Relaxed structures: Imm2 SrSi6N8(010) on P3221 SiO2(10-10)

2 cells of SrSi6N8(010) on 3 of SiO2(10-10), with [001] along [1-210]; the film is strained by +2.7% and +1.4% in the plane and −0.9% along its normal. The learned potential PET-MAD placed the film on the substrate, for up to three pairs of terminations. DFT then relaxed up to 6 Å on each side of the interface, with the rest of the substrate held and the rest of the film rigid, and the same atoms of each slab alone.

The strained slab of Imm2 SrSi6N8(010) alone (64 N, 48 Si and 8 Sr atoms), relaxed in r2SCAN+rVV10:
120
Lattice="4.874 0 0 0 16.1483 0 0 0 30.24" pbc="T T F"
N 3.129 0.285 6.554
N 3.129 5.354 6.553
N 0.72 6.857 6.626
N 3.129 8.359 6.554
N 3.129 13.428 6.553
N 0.72 14.931 6.626
Si 4.693 0.198 7.01
Si 4.693 5.441 7.009
Si 2.435 6.857 7.029
Si 4.693 8.272 7.01
Si 4.693 13.515 7.009
Si 2.435 14.931 7.029
Sr 2.551 2.821 8.115
Sr 2.551 10.895 8.115
N 0.435 1.137 8.23
N 0.435 4.501 8.228
N 0.435 9.211 8.23
N 0.435 12.575 8.228
Si 2.488 6.855 9.412
Si 2.487 14.929 9.412
Si 0.104 0.415 9.741
Si 0.104 5.221 9.741
Si 0.104 8.489 9.742
Si 0.104 13.295 9.741
N 0.804 6.855 9.96
N 0.803 14.929 9.96
N 3.268 0.221 10.077
N 3.268 5.414 10.075
N 3.267 8.295 10.077
N 3.268 13.488 10.074
N 0.831 1.378 10.995
N 0.832 4.256 10.993
N 0.831 9.452 10.995
N 0.832 12.33 10.993
N 3.268 2.818 11.074
N 3.268 10.892 11.074
Si 2.548 1.211 11.326
Si 2.549 4.425 11.325
Si 2.548 9.286 11.326
Si 2.549 12.5 11.325
Si 0.061 2.817 11.632
Si 0.061 10.892 11.632
N 2.884 0.557 12.825
N 2.884 5.082 12.823
Sr 4.868 6.86 12.823
N 2.884 8.631 12.825
N 2.884 13.157 12.823
Sr 4.868 14.934 12.823
Si 0.059 2.818 14.018
Si 0.059 10.892 14.018
Si 2.542 1.211 14.321
Si 2.54 4.43 14.32
Si 2.542 9.285 14.321
Si 2.54 12.504 14.32
N 3.262 2.822 14.568
N 3.262 10.896 14.568
N 0.826 1.377 14.661
N 0.825 4.259 14.662
N 0.826 9.451 14.661
N 0.825 12.333 14.662
N 3.26 0.223 15.581
N 3.264 5.413 15.579
N 3.26 8.297 15.581
N 3.264 13.488 15.579
N 0.827 6.857 15.672
N 0.827 14.932 15.672
Si 0.102 0.392 15.919
Si 0.106 5.248 15.92
Si 0.102 8.466 15.919
Si 0.106 13.322 15.92
Si 2.498 6.854 16.224
Si 2.498 14.929 16.224
N 0.447 1.045 17.415
Sr 2.431 2.823 17.415
N 0.447 4.594 17.416
N 0.447 9.12 17.415
Sr 2.431 10.897 17.415
N 0.447 12.668 17.416
Si 2.496 6.855 18.61
Si 2.496 14.929 18.61
Si 0.11 0.385 18.907
Si 0.109 5.254 18.908
Si 0.11 8.459 18.907
Si 0.109 13.328 18.908
N 3.268 0.219 19.248
N 3.268 5.419 19.247
N 0.83 6.856 19.169
N 3.268 8.293 19.248
N 3.268 13.493 19.247
N 0.83 14.93 19.169
N 0.827 1.377 20.16
N 0.828 4.262 20.159
N 0.827 9.451 20.16
N 0.828 12.336 20.159
N 3.244 2.819 20.272
N 3.244 10.893 20.272
Si 2.538 1.191 20.487
Si 2.538 4.448 20.488
Si 2.538 9.265 20.487
Si 2.538 12.523 20.488
Si 0.057 2.821 20.815
Si 0.057 10.895 20.815
N 2.874 0.473 22.006
N 2.873 5.17 22.005
N 2.874 8.547 22.006
N 2.873 13.244 22.005
Sr 0.094 6.863 22.078
Sr 0.094 14.937 22.078
Si 2.253 1.409 23.219
Si 4.87 2.82 23.227
Si 2.254 4.231 23.216
Si 2.253 9.483 23.219
Si 4.87 10.894 23.227
Si 2.254 12.305 23.216
N 3.155 2.821 23.615
N 3.155 10.895 23.615
N 0.694 1.315 23.694
N 0.697 4.322 23.695
N 0.694 9.389 23.694
N 0.697 12.396 23.695

The interface (64 N, 90 O, 93 Si and 8 Sr atoms), relaxed in r2SCAN+rVV10:
255
Lattice="4.874 0 0 0 16.1483 0 0 0 53.76" pbc="T T F"
O 4.473 4.505 7.183
O 4.473 9.888 7.183
O 4.473 15.271 7.183
Si 4.843 3.753 8.434
Si 4.843 9.136 8.434
Si 4.843 14.519 8.434
O 4.135 2.419 8.976
O 4.135 7.802 8.976
O 4.135 13.184 8.976
O 1.075 4.196 9.53
O 1.075 9.578 9.53
O 1.075 14.961 9.53
O 2.128 1.178 10.12
O 2.128 6.56 10.12
O 2.128 11.943 10.12
Si 3.595 1.794 10.366
Si 3.595 7.177 10.366
Si 3.595 12.559 10.366
Si 1.16 5.38 10.642
Si 1.16 10.763 10.642
Si 1.16 16.146 10.642
O 4.555 0.599 10.872
O 4.555 5.982 10.872
O 4.555 11.364 10.872
O 3.562 2.972 11.468
O 3.562 8.355 11.468
O 3.562 13.738 11.468
O 1.696 4.76 12.025
O 1.696 10.143 12.025
O 1.696 15.526 12.025
Si 2.619 3.579 12.629
Si 2.619 8.961 12.629
Si 2.619 14.344 12.629
O 1.676 2.396 13.193
O 1.676 7.778 13.193
O 1.676 13.161 13.193
O 3.544 4.193 13.793
O 3.544 9.575 13.793
O 3.544 14.958 13.793
O 4.529 1.19 14.362
O 4.529 6.573 14.362
O 4.529 11.956 14.362
Si 1.132 1.794 14.588
Si 1.132 7.177 14.588
Si 1.132 12.56 14.588
Si 3.569 0 14.888
Si 3.569 5.383 14.888
Si 3.569 10.765 14.888
O 2.092 0.604 15.114
O 2.092 5.987 15.114
O 2.092 11.37 15.114
O 1.107 2.984 15.682
O 1.107 8.367 15.682
O 1.107 13.75 15.682
O 4.112 4.779 16.28
O 4.112 10.161 16.28
O 4.112 15.544 16.28
Si 0.173 3.588 16.848
Si 0.173 8.971 16.848
Si 0.173 14.354 16.848
O 4.112 2.398 17.416
O 4.112 7.781 17.416
O 4.112 13.164 17.416
O 1.107 4.193 18.014
O 1.107 9.575 18.014
O 1.107 14.958 18.014
O 2.092 1.19 18.583
O 2.092 6.573 18.583
O 2.092 11.956 18.583
Si 3.569 1.794 18.809
Si 3.569 7.177 18.809
Si 3.569 12.56 18.809
Si 1.132 0 19.109
Si 1.132 5.383 19.109
Si 1.132 10.765 19.109
O 4.529 0.604 19.335
O 4.529 5.987 19.335
O 4.529 11.37 19.335
O 3.544 2.984 19.903
O 3.544 8.367 19.903
O 3.544 13.75 19.903
O 1.675 4.779 20.501
O 1.675 10.161 20.501
O 1.675 15.544 20.501
Si 2.61 3.588 21.069
Si 2.61 8.971 21.069
Si 2.61 14.354 21.069
O 1.675 2.398 21.637
O 1.675 7.781 21.637
O 1.675 13.164 21.637
O 3.544 4.193 22.235
O 3.544 9.575 22.235
O 3.544 14.958 22.235
O 4.529 1.19 22.804
O 4.529 6.573 22.804
O 4.529 11.956 22.804
Si 1.132 1.794 23.03
Si 1.132 7.177 23.03
Si 1.132 12.56 23.03
Si 3.579 0.004 23.305
Si 3.595 5.373 23.333
Si 3.568 10.749 23.331
O 2.093 0.577 23.526
O 2.09 11.357 23.535
O 2.119 6.003 23.569
O 1.063 2.834 24.207
O 1.103 8.408 24.191
O 1.099 13.645 24.221
O 4.308 4.754 24.615
O 4.208 15.535 24.638
O 4.011 10.06 24.723
Si 0.284 14.458 25.34
Si 0.358 3.682 25.365
Si 0.35 9.233 25.418
O 1.658 4.22 26.103
O 4.135 13.503 26.186
O 1.431 15.067 26.339
O 4.256 2.924 26.405
O 0.944 10.454 26.404
O 4.849 8.124 26.509
O 3.429 6.036 26.566
O 2.122 1.41 26.811
O 4.511 0.47 26.902
Si 1.155 0.201 27.309
Si 3.626 1.745 27.284
Si 2.304 5.111 27.257
Si 4.578 6.822 27.405
O 1.794 12.736 27.36
Si 3.283 13.352 27.535
Si 0.894 11.412 27.713
O 1.021 5.949 27.791
O 4.131 12.008 28.232
O 3.104 4.262 28.395
O 3.345 14.643 28.518
O 3.852 6.964 28.812
N 1.233 0.087 29.041
N 3.633 1.534 29.082
N 1.509 10.892 29.182
N 1.087 2.992 29.38
N 3.936 9.562 29.44
N 1.459 8.078 29.509
Si 2.875 15.956 29.51
Si 2.696 3.232 29.626
Si 3.177 11.047 29.628
Si 3.085 8.026 29.799
Si 0.426 1.567 29.867
Si 0.712 9.462 29.991
Sr 0.412 5.67 30.613
N 3.347 3.778 31.045
N 3.401 11.947 31.011
N 3.269 15.512 31.044
N 3.55 7.393 31.273
Sr 0.354 13.732 31.295
Si 0.468 1.571 32.272
Si 0.576 9.678 32.322
Si 2.97 0.003 32.58
Si 2.98 3.208 32.571
Si 3.045 11.298 32.554
Si 3.056 8.075 32.688
N 1.257 0.124 32.896
N 3.691 1.581 32.852
N 1.271 2.985 32.918
N 3.768 9.722 32.868
N 1.332 11.172 32.905
N 1.353 8.292 33.028
N 3.717 4.188 33.824
N 3.768 12.325 33.779
N 3.73 15.136 33.795
N 1.296 5.626 33.943
N 1.297 13.722 33.945
N 3.732 7.113 33.967
Si 0.564 4.025 34.165
Si 0.587 7.233 34.193
Si 0.594 12.106 34.183
Si 0.562 15.323 34.191
Si 2.966 5.636 34.488
Si 2.966 13.71 34.488
Sr 2.9 1.604 35.679
N 0.916 3.375 35.681
N 0.916 7.901 35.679
Sr 2.9 9.678 35.679
N 0.916 11.45 35.681
N 0.916 15.975 35.679
Si 2.965 5.636 36.874
Si 2.965 13.71 36.874
Si 0.574 4.029 37.177
Si 0.572 7.248 37.176
Si 0.574 12.104 37.177
Si 0.572 15.322 37.176
N 1.294 5.64 37.424
N 1.294 13.714 37.424
N 3.732 4.195 37.517
N 3.731 7.077 37.518
N 3.732 12.27 37.517
N 3.731 15.151 37.518
N 1.296 0.158 38.435
N 1.292 3.042 38.437
N 1.296 8.232 38.435
N 1.292 11.116 38.437
N 3.733 1.602 38.528
N 3.733 9.676 38.528
Si 3.008 3.21 38.775
Si 3.012 8.066 38.775
Si 3.008 11.284 38.775
Si 3.012 16.14 38.775
Si 0.529 1.599 39.08
Si 0.529 9.673 39.08
N 3.353 3.864 40.271
Sr 0.463 5.641 40.271
N 3.353 7.412 40.272
N 3.353 11.938 40.271
Sr 0.463 13.715 40.271
N 3.353 15.487 40.272
Si 0.528 1.599 41.465
Si 0.528 9.674 41.465
Si 3.016 3.203 41.762
Si 3.015 8.072 41.764
Si 3.016 11.277 41.762
Si 3.015 16.146 41.764
N 3.736 1.6 42.025
N 3.736 9.674 42.025
N 1.3 0.163 42.103
N 1.3 3.037 42.104
N 1.3 8.237 42.103
N 1.3 11.111 42.104
N 3.733 4.195 43.016
N 3.734 7.08 43.015
N 3.733 12.269 43.016
N 3.734 15.154 43.015
N 1.276 5.637 43.128
N 1.276 13.712 43.128
Si 0.57 4.009 43.343
Si 0.57 7.267 43.344
Si 0.57 12.083 43.343
Si 0.57 15.341 43.344
Si 2.963 5.639 43.67
Si 2.963 13.713 43.67
Sr 3 1.607 44.934
N 0.905 3.292 44.862
N 0.904 7.988 44.861
Sr 3 9.681 44.934
N 0.905 11.366 44.862
N 0.904 16.062 44.861
Si 0.285 4.227 46.075
Si 2.902 5.638 46.083
Si 0.286 7.049 46.072
Si 0.285 12.302 46.075
Si 2.902 13.712 46.083
Si 0.286 15.123 46.072
N 1.187 5.639 46.471
N 1.187 13.713 46.471
N 3.6 4.133 46.55
N 3.603 7.14 46.551
N 3.6 12.207 46.55
N 3.603 15.215 46.551
